Relaxed surfaces of RhNb2O6 (P42/mnm)

Miller indices refer to the conventional cell with roughly a = 4.8 Å, c = 9.0 Å. A slab's termination, or an adsorbate's site, needn't be the most stable one. Unless it was free, the lattice is the bulk crystal's, which may come from another functional.

A (001) slab (16 Nb, 48 O and 8 Rh atoms), relaxed in r2SCAN:
72
Lattice="6.7488 0 0 0 6.7488 0 0 0 32.9243" pbc="T T F"
O 1.934 0.327 7.624
O 4.824 0.327 7.624
O 0.005 2.457 7.568
Rh 0.005 0.475 7.966
Nb 3.379 0.098 8.676
O 0.005 5.316 8.669
O 3.379 4.818 8.926
Nb 0.005 3.512 9.016
O 3.379 2.058 9.11
Nb 3.379 3.499 10.183
Nb 0.005 0.004 10.394
O 1.994 0 10.409
O 4.764 0 10.409
O 1.366 3.321 10.353
O 5.392 3.321 10.353
O 0.005 1.293 11.883
O 3.379 2.04 11.946
Rh 0.005 3.352 11.923
O 3.379 4.668 11.934
O 0.005 5.412 11.893
Rh 3.379 6.733 11.885
Nb 3.379 3.286 13.354
Nb 0.005 6.709 13.383
O 2.011 6.739 13.441
O 4.747 6.739 13.441
O 1.35 3.363 13.462
O 5.408 3.363 13.462
O 0.005 1.346 14.883
O 3.379 2.003 14.874
O 3.379 4.723 14.886
O 0.005 5.376 14.887
Nb 3.379 6.68 14.919
Nb 0.005 3.342 14.966
O 1.325 3.363 16.447
Rh 3.379 3.364 16.431
O 5.434 3.363 16.447
Rh 0.005 6.74 16.433
O 2.059 6.741 16.417
O 4.699 6.741 16.417
Nb 3.379 0.013 17.899
Nb 0.005 3.424 17.945
O 0.005 1.353 17.99
O 3.379 2.009 17.981
O 3.379 4.728 17.977
O 0.005 5.381 17.978
O 1.373 3.365 19.423
O 5.386 3.365 19.423
O 2.034 6.741 19.402
O 4.725 6.741 19.402
Nb 0.005 0.069 19.51
Nb 3.379 3.395 19.481
Rh 3.379 0.003 20.942
O 0.005 1.315 20.918
O 0.005 5.436 20.931
O 3.379 2.062 20.981
Rh 0.005 3.371 20.98
O 3.379 4.692 20.971
O 2.018 0.034 22.511
O 4.741 0.034 22.511
O 1.39 3.356 22.456
Nb 3.379 3.351 22.47
O 5.369 3.356 22.456
Nb 0.005 6.605 22.681
O 0.005 1.298 23.754
Nb 3.379 6.592 23.848
O 0.005 5.286 23.939
Nb 0.005 3.257 24.188
O 3.379 4.788 24.196
Rh 3.379 2.88 24.898
O 1.45 3.028 25.241
O 5.309 3.028 25.241
O 3.379 0.898 25.296

A (001) slab (8 Nb, 24 O and 4 Rh atoms), relaxed in r2SCAN with the first 18 atoms held:
36
Lattice="4.7721 0 0 0 4.7721 0 0 0 31.4293" pbc="T T F"
O 3.842 0.93 11.926
Rh 2.386 2.386 11.926
O 0.93 3.842 11.926
Nb 0 0 13.421
O 1.421 1.421 13.476
O 3.351 3.351 13.476
O 3.807 0.965 14.912
O 0.965 3.807 14.912
Nb 2.386 2.386 14.967
Rh 0 0 16.462
O 1.456 1.456 16.462
O 3.316 3.316 16.462
O 3.807 0.965 18.012
Nb 2.386 2.386 17.957
O 0.965 3.807 18.012
O 1.421 1.421 19.449
O 3.351 3.351 19.449
Nb 0 0 19.503
O 1.377 1.377 7.489
O 3.395 3.395 7.489
Rh 0 0 7.559
Nb 2.386 2.386 8.63
O 3.745 1.027 9.03
O 1.027 3.745 9.03
Nb 0 0 10.293
O 1.41 1.41 10.439
O 3.362 3.362 10.439
O 3.869 0.903 21.039
Rh 2.386 2.386 21.004
O 0.903 3.869 21.039
O 1.349 1.349 22.474
O 3.423 3.423 22.474
Nb 0 0 22.623
Nb 2.386 2.386 23.6
O 3.696 1.076 24.027
O 1.076 3.696 24.027

A (110) slab (16 Nb, 48 O and 8 Rh atoms), relaxed in r2SCAN:
72
Lattice="6.7488 0 0 0 9.0722 0 0 0 27.6321" pbc="T T F"
O 0 0 7.344
O 0 3.029 7.423
O 0 6.043 7.423
Nb 0 1.544 8.47
Nb 0 7.528 8.47
O 2.06 1.607 8.553
O 4.688 1.607 8.553
O 2.06 7.465 8.553
O 4.688 7.465 8.553
Rh 3.374 0 8.708
Rh 0 4.536 8.733
O 2.112 4.536 8.66
O 4.637 4.536 8.66
Nb 3.374 2.988 8.983
Nb 3.374 6.084 8.983
O 0 0 9.923
O 0 2.931 10.06
O 0 6.141 10.06
O 3.374 2.991 10.822
O 3.374 6.082 10.822
O 3.374 0 10.945
Rh 0 0 11.965
Nb 0 3.037 12.009
Nb 0 6.035 12.009
O 1.384 1.553 12.089
O 5.365 1.553 12.089
O 1.311 4.536 12.096
O 5.438 4.536 12.096
O 1.384 7.519 12.089
O 5.365 7.519 12.089
Rh 3.374 4.536 12.229
Nb 3.374 1.446 12.274
Nb 3.374 7.626 12.274
O 3.374 0 13.629
O 3.374 2.982 13.566
O 3.374 6.09 13.566
O 0 0 14.003
O 0 2.982 14.066
O 0 6.09 14.066
Nb 0 1.446 15.358
Rh 0 4.536 15.403
Nb 0 7.626 15.358
O 1.991 1.553 15.543
O 4.758 1.553 15.543
O 2.064 4.536 15.536
O 4.685 4.536 15.536
O 1.991 7.519 15.543
O 4.758 7.519 15.543
Nb 3.374 3.037 15.623
Nb 3.374 6.035 15.623
Rh 3.374 0 15.667
O 0 0 16.687
O 0 2.991 16.81
O 0 6.082 16.81
O 3.374 2.931 17.572
O 3.374 6.141 17.572
O 3.374 0 17.709
Nb 0 2.988 18.649
Nb 0 6.084 18.649
Rh 0 0 18.924
Rh 3.374 4.536 18.899
O 1.263 4.536 18.973
O 5.486 4.536 18.973
O 1.314 1.607 19.079
O 5.435 1.607 19.079
O 1.314 7.465 19.079
O 5.435 7.465 19.079
Nb 3.374 1.544 19.163
Nb 3.374 7.528 19.163
O 3.374 3.029 20.209
O 3.374 6.043 20.209
O 3.374 0 20.288

A (100) slab (12 Nb, 36 O and 6 Rh atoms), relaxed in r2SCAN:
54
Lattice="4.7721 0 0 0 9.0722 0 0 0 28.6399" pbc="T T F"
O 1.807 2.944 7.337
O 1.807 6.128 7.337
O 1.696 0 7.373
Nb 2.194 1.542 8.415
Rh 2.579 4.536 8.371
Nb 2.194 7.53 8.415
O 3.426 0 9.149
O 3.468 2.879 9.249
O 3.468 6.193 9.249
O 0.929 1.528 9.806
O 0.993 4.536 9.802
O 0.929 7.544 9.806
Rh 4.702 0 10.737
Nb 4.716 3.138 10.736
Nb 4.716 5.934 10.736
O 3.725 1.531 11.679
O 3.696 4.536 11.69
O 3.725 7.542 11.679
O 1.355 0 12.226
O 1.327 2.97 12.172
O 1.327 6.103 12.172
Nb 2.363 1.522 13.093
Rh 2.292 4.536 13.146
Nb 2.363 7.551 13.093
O 3.221 0 14.032
O 3.268 2.98 14.085
O 3.268 6.092 14.085
O 0.882 1.556 14.555
O 0.835 4.536 14.607
O 0.882 7.516 14.555
Rh 4.679 0 15.494
Nb 4.749 3.015 15.547
Nb 4.749 6.058 15.547
O 3.741 4.536 16.414
O 3.713 1.566 16.468
O 3.713 7.506 16.468
O 1.31 0 16.949
O 1.339 3.005 16.961
O 1.339 6.067 16.961
Nb 2.33 1.398 17.904
Rh 2.316 4.536 17.903
Nb 2.33 7.674 17.904
O 3.379 0 18.838
O 3.315 3.008 18.834
O 3.315 6.064 18.834
O 1.082 1.657 19.391
O 1.082 7.415 19.391
O 1.04 4.536 19.491
Nb 4.58 2.994 20.224
Nb 4.58 6.078 20.224
Rh 0.192 0 20.268
O 4.193 1.592 21.303
O 4.082 4.536 21.267
O 4.193 7.48 21.303

A (210) slab (20 Nb, 60 O and 10 Rh atoms), relaxed in r2SCAN with the first 36 atoms held:
90
Lattice="9.0722 0 0 0 10.6709 0 0 0 26.1096" pbc="T T F"
Nb 1.495 1.067 11.023
Rh 4.536 1.067 11.023
Nb 7.577 1.067 11.023
O 1.55 2.974 11.658
O 4.536 3.021 11.674
O 7.522 2.974 11.658
O 0 7.885 11.909
O 2.986 7.901 11.862
O 6.086 7.901 11.862
Rh 0 4.268 12.09
Nb 3.041 4.268 12.09
Nb 6.031 4.268 12.09
O 2.986 0.636 12.317
O 6.086 0.636 12.317
O 0 0.651 12.27
O 4.536 5.516 12.506
O 1.55 5.563 12.521
O 7.522 5.563 12.521
Nb 1.495 7.47 13.157
Rh 4.536 7.47 13.157
Nb 7.577 7.47 13.157
O 1.55 9.376 13.793
O 4.536 9.423 13.808
O 7.522 9.376 13.793
O 0 3.617 14.044
O 2.986 3.633 13.997
O 6.086 3.633 13.997
Rh 0 0 14.224
Nb 3.041 0 14.224
Nb 6.031 0 14.224
O 0 7.054 14.404
O 2.986 7.038 14.451
O 6.086 7.038 14.451
O 4.536 1.247 14.64
O 1.55 1.294 14.655
O 7.522 1.294 14.655
O 4.536 1.254 7.103
O 1.621 1.127 7.167
O 7.451 1.127 7.167
Rh 0 2.261 7.747
O 0 5.768 7.663
O 3.035 5.79 7.729
O 6.037 5.79 7.729
Nb 2.981 2.068 7.905
Nb 6.092 2.068 7.905
O 1.612 3.499 8.074
O 7.46 3.499 8.074
O 4.536 3.481 8.204
Nb 1.552 5.378 8.706
Nb 7.52 5.378 8.706
Rh 4.536 5.335 8.954
O 1.585 7.413 9.301
O 7.487 7.413 9.301
O 4.536 7.346 9.507
O 3.017 1.472 9.711
O 6.055 1.472 9.711
O 0 1.499 9.777
Rh 0 8.645 9.811
O 0 4.957 10.122
Nb 2.968 8.463 10.088
Nb 6.104 8.463 10.088
O 4.536 9.746 10.122
O 2.928 4.94 10.219
O 6.144 4.94 10.219
O 1.625 9.891 10.222
O 7.447 9.891 10.222
Rh 4.536 3.181 15.241
Nb 1.544 3.122 15.429
Nb 7.529 3.122 15.429
O 4.536 5.084 15.964
O 2.901 9.994 16.059
O 6.171 9.994 16.059
O 1.586 5.08 16.199
O 7.486 5.08 16.199
Nb 3.013 6.375 16.199
Nb 6.059 6.375 16.199
O 0 10.084 16.237
O 0 2.765 16.496
O 3.004 2.752 16.462
O 6.068 2.752 16.462
Rh 0 6.346 16.609
O 4.536 7.353 16.973
O 1.691 7.512 17.182
O 7.381 7.512 17.182
Rh 4.536 9.938 17.335
Nb 1.57 9.432 17.496
Nb 7.502 9.432 17.496
O 0 9.417 18.616
O 2.867 9.995 18.59
O 6.206 9.995 18.59
